Relaxed structures: Pm-3m ScRh3(100) on P4/mbm YB4(110)

5 cells of ScRh3(100) on 2 of YB4(110), with [010] along [001]; the film is strained by +3.2% and +3.1% in the plane and −3.6% along its normal. The learned potential PET-MAD placed the film on the substrate, for up to three pairs of terminations. DFT then relaxed up to 6 Å on each side of the interface, with the rest of the substrate held and the rest of the film rigid, and the same atoms of each slab alone.

The interface (96 B, 45 Rh, 15 Sc and 24 Y atoms), relaxed in r2SCAN+rVV10:
180
Lattice="4.0133 0 0 0 20.0702 0 0 0 38.4" pbc="T T F"
Y 4.012 0.631 7.027
Y 0.004 4.388 7.026
B 2.005 6.753 7.047
B 2.002 8.311 7.042
Y 4.012 10.666 7.027
Y 0.004 14.423 7.026
B 2.005 16.788 7.047
B 2.002 18.346 7.042
B 1.978 2.51 7.755
B 1.978 12.545 7.755
B 2.006 5.656 8.271
B 2.003 9.399 8.274
B 2.006 15.691 8.271
B 2.003 19.434 8.274
B 2.005 1.088 8.672
B 2.006 3.932 8.672
Y 4.013 7.526 8.744
B 2.005 11.123 8.672
B 2.006 13.967 8.672
Y 4.013 17.562 8.744
B 0.808 0.005 9.397
B 3.203 0.007 9.397
B 0.81 5.015 9.396
B 3.206 5.014 9.396
B 0.808 10.04 9.397
B 3.203 10.042 9.397
B 3.206 15.049 9.396
B 0.81 15.05 9.396
Y 0.006 2.511 10.028
Y 0.006 12.546 10.028
B 2.008 6.075 10.091
B 2.006 8.98 10.092
B 2.008 16.111 10.091
B 2.006 19.015 10.092
B 2.006 0.69 10.466
B 2.008 4.329 10.464
B 2.006 10.725 10.466
B 2.008 14.364 10.464
B 2.008 7.527 10.999
B 2.008 17.562 10.999
B 2.007 1.634 11.887
B 2.007 3.384 11.887
Y 0 5.697 11.887
Y 0 9.355 11.887
B 2.007 11.669 11.887
B 2.007 13.419 11.887
Y 0 15.732 11.887
Y 0 19.391 11.887
B 2.007 7.526 12.762
B 2.007 17.562 12.762
B 2.007 0.69 13.32
B 2.007 4.328 13.32
B 2.007 10.725 13.32
B 2.007 14.363 13.32
Y 0 2.509 13.716
B 2.007 6.094 13.706
B 2.007 8.959 13.706
Y 0 12.544 13.716
B 2.007 16.129 13.706
B 2.007 18.994 13.706
B 0.815 0 14.396
B 3.198 0 14.396
B 0.815 5.018 14.396
B 3.198 5.018 14.396
B 0.815 10.035 14.396
B 3.198 10.035 14.396
B 0.815 15.053 14.396
B 3.198 15.053 14.396
B 2.007 1.076 15.086
B 2.007 3.942 15.086
Y 0 7.526 15.075
B 2.007 11.111 15.086
B 2.007 13.977 15.086
Y 0 17.562 15.075
B 2.007 5.707 15.472
B 2.007 9.345 15.472
B 2.007 15.743 15.472
B 2.007 19.38 15.472
B 2.005 2.511 16.031
B 2.005 12.541 16.031
Y 0.007 0.669 16.902
Y 4.001 4.357 16.893
B 2 6.652 16.903
B 2.001 8.401 16.903
Y 4.002 10.695 16.892
Y 0.007 14.383 16.902
B 2.02 16.684 16.917
B 2.02 18.439 16.917
B 2.001 2.523 17.775
B 2.002 12.53 17.775
B 1.952 5.737 18.363
B 1.952 9.315 18.363
B 2.064 15.74 18.364
B 2.064 19.383 18.364
B 2.043 1.069 18.726
B 1.958 3.98 18.723
Y 3.957 7.526 18.707
B 1.958 11.073 18.723
B 2.043 13.983 18.725
Y 0.104 17.561 18.812
B 3.28 0.018 19.402
B 0.729 5.037 19.386
B 0.729 10.016 19.386
B 3.28 15.034 19.401
B 0.882 0.005 19.487
B 3.125 5.047 19.468
B 3.125 10.005 19.468
B 0.883 15.048 19.487
Y 3.989 2.539 19.924
Y 3.99 12.514 19.924
B 1.84 6.1 20.147
B 1.84 8.952 20.147
B 2.179 16.104 20.134
B 2.179 19.019 20.134
B 2.165 0.726 20.52
B 1.837 4.348 20.515
B 1.837 10.705 20.516
B 2.165 14.326 20.52
B 3.247 7.525 21.524
Rh 2.741 17.561 21.525
Rh 1.217 7.526 21.6
Rh 3.209 5.472 21.797
Rh 3.208 9.578 21.797
Rh 0.893 15.489 21.84
Rh 0.893 19.632 21.84
B 0.679 17.56 22.039
Rh 2.966 1.476 22.299
Rh 1.127 3.46 22.255
Rh 1.125 11.59 22.256
Rh 2.965 13.573 22.298
Rh 0.974 5.57 23.895
Rh 0.974 9.479 23.895
Rh 0.952 1.454 24
Sc 3.024 3.637 24.026
Sc 3 7.525 24.001
Sc 3.023 11.413 24.027
Rh 0.951 13.596 24
Sc 2.913 15.63 23.959
Rh 0.916 17.56 24.006
Sc 2.913 19.489 23.959
Rh 2.977 1.494 25.81
Rh 0.996 3.525 25.82
Rh 3.007 5.545 25.85
Rh 0.994 7.525 25.815
Rh 3.006 9.505 25.85
Rh 0.995 11.524 25.82
Rh 2.977 13.556 25.811
Rh 0.955 15.541 25.846
Rh 0.955 19.578 25.846
Rh 2.961 17.56 25.861
Rh 0.986 1.504 27.704
Sc 2.991 3.511 27.681
Rh 0.986 5.518 27.704
Sc 2.991 7.525 27.681
Rh 0.986 9.532 27.704
Sc 2.991 11.539 27.681
Rh 0.986 13.546 27.704
Sc 2.991 15.553 27.681
Rh 0.986 17.56 27.704
Sc 2.991 19.567 27.681
Rh 2.994 1.503 29.569
Rh 0.987 3.509 29.569
Rh 2.994 5.517 29.569
Rh 0.987 7.523 29.569
Rh 2.994 9.531 29.569
Rh 0.987 11.537 29.569
Rh 2.994 13.545 29.569
Rh 0.987 15.551 29.569
Rh 2.994 17.559 29.569
Rh 0.987 19.565 29.569
Rh 0.989 1.502 31.344
Rh 0.989 5.516 31.344
Rh 0.989 9.53 31.344
Rh 0.989 13.544 31.344
Rh 0.989 17.558 31.344
Sc 2.996 3.51 31.393
Sc 2.996 7.524 31.393
Sc 2.996 11.538 31.393
Sc 2.996 15.552 31.393
Sc 2.996 19.566 31.393

The strained slab of Pm-3m ScRh3(100) alone (45 Rh and 15 Sc atoms), relaxed in r2SCAN+rVV10:
60
Lattice="4.0133 0 0 0 20.0702 0 0 0 22.4" pbc="T T F"
Rh 2.97 1.504 6.603
Rh 0.963 3.51 6.596
Rh 2.97 5.518 6.603
Rh 0.963 7.524 6.596
Rh 2.97 9.532 6.603
Rh 0.963 11.538 6.596
Rh 2.97 13.546 6.603
Rh 0.963 15.552 6.596
Rh 2.97 17.56 6.603
Rh 0.963 19.566 6.596
Rh 0.964 1.503 8.377
Sc 2.97 3.511 8.357
Rh 0.964 5.518 8.377
Sc 2.97 7.525 8.357
Rh 0.964 9.531 8.377
Sc 2.97 11.539 8.357
Rh 0.964 13.546 8.377
Sc 2.97 15.553 8.357
Rh 0.964 17.56 8.377
Sc 2.97 19.567 8.357
Rh 2.97 1.504 10.25
Rh 0.963 3.511 10.239
Rh 2.97 5.518 10.25
Rh 0.963 7.525 10.239
Rh 2.97 9.532 10.25
Rh 0.963 11.539 10.239
Rh 2.97 13.546 10.25
Rh 0.963 15.553 10.239
Rh 2.97 17.56 10.25
Rh 0.963 19.567 10.239
Rh 0.964 1.504 12.112
Sc 2.968 3.512 12.089
Rh 0.964 5.518 12.112
Sc 2.968 7.526 12.089
Rh 0.964 9.532 12.112
Sc 2.968 11.54 12.089
Rh 0.964 13.546 12.112
Sc 2.968 15.554 12.089
Rh 0.964 17.561 12.112
Sc 2.968 19.568 12.089
Rh 2.972 1.504 13.976
Rh 0.964 3.51 13.977
Rh 2.972 5.518 13.976
Rh 0.964 7.524 13.977
Rh 2.972 9.532 13.976
Rh 0.964 11.538 13.977
Rh 2.972 13.546 13.976
Rh 0.964 15.552 13.977
Rh 2.972 17.56 13.976
Rh 0.964 19.566 13.977
Rh 0.966 1.502 15.752
Sc 2.973 3.51 15.8
Rh 0.966 5.516 15.752
Sc 2.973 7.524 15.8
Rh 0.966 9.53 15.752
Sc 2.973 11.538 15.8
Rh 0.966 13.544 15.752
Sc 2.973 15.553 15.8
Rh 0.966 17.558 15.752
Sc 2.973 19.567 15.8

The interface (96 B, 45 Rh, 15 Sc and 24 Y atoms), relaxed in r2SCAN+rVV10:
180
Lattice="4.0133 0 0 0 20.0702 0 0 0 38.4" pbc="T T F"
B 2.006 7.525 6.772
B 2.006 17.56 6.772
B 2.005 0.758 6.936
B 2.004 4.258 6.933
B 2.005 10.793 6.936
B 2.004 14.293 6.933
Y 4.006 2.507 7.196
B 2.005 5.996 7.215
B 2.003 9.053 7.219
Y 4.006 12.542 7.196
B 2.005 16.031 7.215
B 2.003 19.088 7.219
B 0.808 0.058 7.929
B 3.201 0.056 7.93
B 0.808 4.958 7.927
B 3.2 4.958 7.929
B 0.808 10.093 7.929
B 3.201 10.091 7.93
B 0.808 14.993 7.927
B 3.2 14.993 7.929
Y 4.009 7.526 8.602
Y 4.009 17.561 8.602
B 2.004 1.082 8.689
B 2.003 3.931 8.687
B 2.004 11.117 8.689
B 2.003 13.966 8.687
B 2.003 5.668 9.036
B 2.005 9.383 9.037
B 2.003 15.703 9.036
B 2.005 19.419 9.037
B 2.005 2.506 9.619
B 2.005 12.541 9.619
Y 4.011 0.666 10.442
Y 4.013 4.344 10.441
Y 4.011 10.701 10.442
Y 4.013 14.379 10.441
B 2.003 6.652 10.456
B 2.005 8.401 10.458
B 2.003 16.687 10.456
B 2.005 18.436 10.458
B 2.003 2.509 11.353
B 2.003 12.544 11.353
B 2.007 5.707 11.898
B 2.007 9.345 11.898
B 2.007 15.743 11.898
B 2.007 19.38 11.898
B 2.007 1.076 12.285
B 2.007 3.942 12.285
Y 0 7.526 12.295
B 2.007 11.111 12.285
B 2.007 13.977 12.285
Y 0 17.562 12.295
B 0.815 0 12.974
B 3.198 0 12.974
B 0.815 5.018 12.974
B 3.198 5.018 12.974
B 0.815 10.035 12.974
B 3.198 10.035 12.974
B 0.815 15.053 12.974
B 3.198 15.053 12.974
Y 0 2.509 13.654
B 2.007 6.094 13.664
B 2.007 8.959 13.664
Y 0 12.544 13.654
B 2.007 16.129 13.664
B 2.007 18.994 13.664
B 2.007 0.69 14.05
B 2.007 4.328 14.05
B 2.007 10.725 14.05
B 2.007 14.363 14.05
B 2.007 7.526 14.608
B 2.007 17.562 14.608
B 2.003 1.639 15.482
B 2.007 3.391 15.488
Y 0.015 5.689 15.5
Y 0.015 9.364 15.5
B 2.006 11.662 15.488
B 2.003 13.414 15.482
Y 3.999 15.727 15.465
Y 3.999 19.395 15.465
B 1.987 17.562 16.331
B 2.02 7.527 16.391
B 1.985 0.661 16.891
B 2.028 4.348 16.918
B 2.028 10.705 16.918
B 1.985 14.392 16.891
Y 4.01 2.478 17.341
B 2.038 6.092 17.333
B 2.038 8.961 17.333
Y 4.011 12.576 17.342
B 1.977 16.149 17.253
B 1.977 18.975 17.253
B 0.846 5.019 18.032
B 3.229 5.009 18.018
B 0.846 10.034 18.032
B 3.229 10.044 18.017
B 0.785 15.1 17.954
B 3.167 15.106 17.956
B 0.785 20.023 17.953
B 3.166 20.018 17.956
Y 3.978 17.562 18.571
B 1.977 1.03 18.659
B 2.028 3.902 18.663
B 2.028 11.152 18.663
B 1.977 14.023 18.659
Y 0.101 7.527 18.813
B 1.965 15.788 19.044
B 1.965 19.336 19.043
B 2.06 5.661 19.133
B 2.06 9.394 19.132
B 2.022 2.455 19.476
B 2.022 12.599 19.477
Y 3.953 0.411 20.419
Y 3.953 14.643 20.419
Y 4.005 4.08 20.462
B 2.257 6.613 20.542
B 2.257 8.441 20.541
Y 4.005 10.975 20.462
B 1.939 16.678 20.57
B 1.939 18.447 20.57
Rh 3.897 17.563 21.552
Rh 1.393 7.528 22.219
Rh 3.426 5.866 22.275
Rh 3.426 9.19 22.275
Rh 1.827 15.467 22.341
Rh 1.827 19.659 22.341
Rh 1.788 3.528 22.412
Rh 1.789 11.529 22.412
Rh 3.747 1.685 22.604
Rh 3.747 13.371 22.605
Rh 1.73 17.563 24.028
Sc 3.761 15.678 24.124
Sc 3.761 19.449 24.124
Rh 1.603 5.544 24.198
Rh 1.603 9.512 24.198
Rh 1.711 1.536 24.288
Sc 3.697 3.682 24.251
Sc 3.566 7.528 24.339
Sc 3.697 11.374 24.25
Rh 1.711 13.521 24.289
Rh 3.71 1.505 26.044
Rh 3.71 13.552 26.044
Rh 1.703 15.573 26.028
Rh 3.708 17.564 26.047
Rh 1.703 19.554 26.028
Rh 1.673 3.533 26.096
Rh 3.646 5.536 26.125
Rh 1.626 7.528 26.125
Rh 3.646 9.521 26.125
Rh 1.673 11.523 26.096
Sc 3.677 3.515 27.928
Sc 3.677 7.529 27.928
Sc 3.677 11.543 27.928
Sc 3.677 15.557 27.928
Sc 3.677 19.571 27.928
Rh 1.672 1.508 27.951
Rh 1.672 5.522 27.951
Rh 1.672 9.536 27.951
Rh 1.672 13.55 27.951
Rh 1.672 17.564 27.951
Rh 3.68 1.507 29.816
Rh 1.672 3.513 29.816
Rh 3.68 5.521 29.816
Rh 1.672 7.527 29.816
Rh 3.68 9.535 29.816
Rh 1.672 11.541 29.816
Rh 3.68 13.549 29.816
Rh 1.672 15.555 29.816
Rh 3.68 17.563 29.816
Rh 1.672 19.569 29.816
Rh 1.674 1.505 31.592
Sc 3.681 3.514 31.64
Rh 1.674 5.519 31.592
Sc 3.681 7.527 31.64
Rh 1.674 9.533 31.592
Sc 3.681 11.542 31.64
Rh 1.674 13.547 31.592
Sc 3.681 15.556 31.64
Rh 1.674 17.562 31.592
Sc 3.681 19.57 31.64

The interface (96 B, 45 Rh, 15 Sc and 24 Y atoms), relaxed in r2SCAN+rVV10:
180
Lattice="4.0133 0 0 0 20.0702 0 0 0 38.4" pbc="T T F"
Y 4.012 0.631 6.932
Y 0.004 4.388 6.93
B 2.002 8.311 6.946
Y 4.012 10.666 6.932
Y 0.004 14.423 6.93
B 2.002 18.346 6.946
B 2.005 6.753 6.951
B 2.005 16.788 6.951
B 1.978 2.51 7.659
B 1.978 12.545 7.659
B 2.006 5.656 8.175
B 2.003 9.399 8.178
B 2.006 15.691 8.175
B 2.003 19.434 8.178
B 2.005 1.088 8.576
B 2.006 3.932 8.576
Y 4.013 7.526 8.649
B 2.005 11.123 8.576
B 2.006 13.967 8.576
Y 4.013 17.562 8.649
B 0.808 0.005 9.301
B 3.203 0.007 9.301
B 0.81 5.015 9.3
B 3.206 5.014 9.3
B 0.808 10.04 9.301
B 3.203 10.042 9.301
B 3.206 15.049 9.3
B 0.81 15.05 9.3
Y 0.006 2.511 9.932
Y 0.006 12.546 9.932
B 2.008 6.075 9.996
B 2.006 8.98 9.996
B 2.008 16.111 9.996
B 2.006 19.015 9.996
B 2.006 0.69 10.37
B 2.008 4.329 10.368
B 2.006 10.725 10.37
B 2.008 14.364 10.368
B 2.008 7.527 10.903
B 2.008 17.562 10.903
B 2.007 1.634 11.791
B 2.007 3.384 11.791
Y 0 5.697 11.791
Y 0 9.355 11.791
B 2.007 11.669 11.791
B 2.007 13.419 11.791
Y 0 15.732 11.791
Y 0 19.391 11.791
B 2.007 7.526 12.666
B 2.007 17.562 12.666
B 2.007 0.69 13.224
B 2.007 4.328 13.224
B 2.007 10.725 13.224
B 2.007 14.363 13.224
Y 0 2.509 13.62
B 2.007 6.094 13.61
B 2.007 8.959 13.61
Y 0 12.544 13.62
B 2.007 16.129 13.61
B 2.007 18.994 13.61
B 0.815 0 14.3
B 3.198 0 14.3
B 0.815 5.018 14.3
B 3.198 5.018 14.3
B 0.815 10.035 14.3
B 3.198 10.035 14.3
B 0.815 15.053 14.3
B 3.198 15.053 14.3
B 2.007 1.076 14.99
B 2.007 3.942 14.99
Y 0 7.526 14.979
B 2.007 11.111 14.99
B 2.007 13.977 14.99
Y 0 17.562 14.979
B 2.007 5.707 15.376
B 2.007 9.345 15.376
B 2.007 15.743 15.376
B 2.007 19.38 15.376
B 2.007 2.509 15.91
B 2.007 12.544 15.941
Y 0.002 0.653 16.787
Y 0.001 4.363 16.787
B 2.007 6.634 16.845
B 2.007 8.386 16.794
Y 0.001 10.705 16.803
Y 0.001 14.382 16.803
B 2.007 16.702 16.794
B 2.007 18.454 16.845
B 2.007 2.509 17.637
B 2.007 12.544 17.706
B 2.007 9.355 18.193
B 2.007 15.733 18.193
B 2.008 5.662 18.299
B 2.008 19.426 18.299
B 2.008 1.089 18.586
B 2.008 3.928 18.586
B 2.007 11.097 18.637
B 2.007 13.99 18.637
Y 0.001 7.477 18.676
Y 0.001 17.61 18.676
B 0.811 10.001 19.303
B 3.204 10.001 19.303
B 0.811 15.087 19.303
B 3.204 15.087 19.303
B 0.819 0.084 19.378
B 3.198 0.084 19.377
B 0.819 4.934 19.378
B 3.198 4.934 19.377
Y 0.002 2.509 19.713
B 2.008 8.937 19.91
Y 0 12.544 19.87
B 2.008 16.151 19.91
B 2.008 5.954 20.137
B 2.008 19.134 20.137
B 2.008 0.871 20.426
B 2.008 4.146 20.426
B 2.008 10.632 20.411
B 2.008 14.456 20.411
B 2.009 7.528 20.702
B 2.009 17.56 20.702
Rh 2.009 2.509 21.93
Sc 0.003 9.057 21.863
Sc 0.003 16.031 21.863
Sc 0.003 0.325 22.097
Sc 0.003 4.693 22.097
Rh 2.01 6.679 22.432
Rh 2.01 10.967 22.393
Rh 2.01 14.12 22.393
Rh 2.01 18.409 22.432
Sc 0.004 12.544 22.896
Rh 0.003 2.509 23.886
Rh 2.01 0.568 23.953
Rh 2.01 4.449 23.953
Rh 0.003 6.581 24.002
Rh 2.01 8.674 24.002
Rh 2.01 16.414 24.002
Rh 0.003 18.507 24.002
Rh 0.004 10.407 24.255
Rh 0.004 14.68 24.255
Rh 2.01 12.543 24.567
Sc 0.003 0.517 25.897
Rh 2.01 2.508 25.916
Sc 0.003 4.501 25.897
Rh 2.01 6.49 25.944
Rh 2.01 18.597 25.944
Sc 0.003 8.403 26.003
Sc 0.003 16.685 26.003
Rh 2.01 10.41 26.063
Rh 2.01 14.677 26.063
Sc 0.003 12.544 26.155
Rh 2.009 0.5 27.857
Rh 0.004 2.51 27.857
Rh 2.009 4.514 27.857
Rh 0.004 6.524 27.857
Rh 2.009 8.528 27.857
Rh 0.004 10.538 27.857
Rh 2.009 12.542 27.857
Rh 0.004 14.552 27.857
Rh 2.009 16.556 27.857
Rh 0.004 18.566 27.857
Sc 0.005 0.506 29.726
Sc 0.005 4.52 29.726
Sc 0.005 8.534 29.726
Sc 0.005 12.548 29.726
Sc 0.005 16.562 29.726
Rh 2.01 2.509 29.753
Rh 2.01 6.523 29.753
Rh 2.01 10.537 29.753
Rh 2.01 14.551 29.753
Rh 2.01 18.565 29.753
Rh 2.011 0.496 31.485
Rh 0.003 2.51 31.486
Rh 2.011 4.51 31.485
Rh 0.003 6.524 31.486
Rh 2.011 8.524 31.485
Rh 0.003 10.539 31.486
Rh 2.011 12.538 31.485
Rh 0.003 14.553 31.486
Rh 2.011 16.552 31.485
Rh 0.003 18.567 31.486

The strained slab of Pm-3m ScRh3(100) alone (45 Rh and 15 Sc atoms), relaxed in r2SCAN+rVV10:
60
Lattice="4.0133 0 0 0 20.0702 0 0 0 22.4" pbc="T T F"
Sc 0.005 0.502 6.565
Sc 0.005 4.516 6.565
Sc 0.005 8.53 6.565
Sc 0.005 12.545 6.565
Sc 0.005 16.559 6.565
Rh 2.012 2.509 6.704
Rh 2.012 6.523 6.704
Rh 2.012 10.537 6.704
Rh 2.012 14.551 6.704
Rh 2.012 18.565 6.704
Rh 2.012 0.502 8.415
Rh 0.005 2.51 8.415
Rh 2.012 4.516 8.415
Rh 0.005 6.524 8.415
Rh 2.012 8.53 8.415
Rh 0.005 10.538 8.415
Rh 2.012 12.544 8.415
Rh 0.005 14.552 8.415
Rh 2.012 16.558 8.415
Rh 0.005 18.566 8.415
Sc 0.005 0.503 10.303
Rh 2.012 2.509 10.347
Sc 0.005 4.517 10.303
Rh 2.012 6.523 10.347
Sc 0.005 8.531 10.303
Rh 2.012 10.537 10.347
Sc 0.005 12.545 10.303
Rh 2.012 14.551 10.347
Sc 0.005 16.559 10.303
Rh 2.012 18.565 10.347
Rh 2.011 0.501 12.171
Rh 0.006 2.511 12.171
Rh 2.011 4.515 12.171
Rh 0.006 6.525 12.171
Rh 2.011 8.529 12.171
Rh 0.006 10.539 12.171
Rh 2.011 12.543 12.171
Rh 0.006 14.553 12.171
Rh 2.011 16.557 12.171
Rh 0.006 18.567 12.171
Sc 0.007 0.507 14.04
Sc 0.007 4.521 14.04
Sc 0.007 8.535 14.04
Sc 0.007 12.549 14.04
Sc 0.007 16.563 14.04
Rh 2.012 2.51 14.067
Rh 2.012 6.524 14.067
Rh 2.012 10.538 14.067
Rh 2.012 14.552 14.067
Rh 2.012 18.566 14.067
Rh 2.013 0.497 15.799
Rh 0.005 2.511 15.801
Rh 2.013 4.511 15.799
Rh 0.005 6.525 15.801
Rh 2.013 8.525 15.799
Rh 0.005 10.54 15.801
Rh 2.013 12.539 15.799
Rh 0.005 14.553 15.801
Rh 2.013 16.553 15.799
Rh 0.005 18.568 15.801
